Relaxed crystal structures

MnO2 (Pbcn), relaxed in HSE06:
{"group": "Pbcn", "cell": {"a": 4.277, "b": 5.273, "c": 4.782}, "sites": [["Mn", "4c", 0, 0.1408, 0.25], ["O", "8d", 0.2312, 0.1148, 0.5796]]}

MgF2 (Pbcn), relaxed in HSE06:
{"group": "Pbcn", "cell": {"a": 4.606, "b": 5.574, "c": 5.061}, "sites": [["Mg", "4c", 0, 0.1566, 0.25], ["F", "8d", 0.2282, 0.1161, 0.5825]]}

ZnF2 (Pbcn), relaxed in HSE06:
{"group": "Pbcn", "cell": {"a": 4.707, "b": 5.707, "c": 5.173}, "sites": [["Zn", "4c", 0, 0.1616, 0.25], ["F", "8d", 0.2292, 0.114, 0.5809]]}

NiF2 (Pbcn), relaxed in HSE06:
{"group": "Pbcn", "cell": {"a": 4.567, "b": 5.654, "c": 5.143}, "sites": [["Ni", "4c", 0, 0.1458, 0.25], ["F", "8d", 0.2337, 0.117, 0.5819]]}

VF2 (Pbcn), relaxed in HSE06:
{"group": "Pbcn", "cell": {"a": 4.732, "b": 5.862, "c": 5.343}, "sites": [["V", "4c", 0, 0.1415, 0.25], ["F", "8d", 0.2342, 0.1192, 0.5819]]}

MnF2 (Pbcn), relaxed in HSE06:
{"group": "Pbcn", "cell": {"a": 4.952, "b": 5.868, "c": 5.387}, "sites": [["Mn", "4c", 0, 0.1674, 0.25], ["F", "8d", 0.226, 0.1108, 0.5809]]}
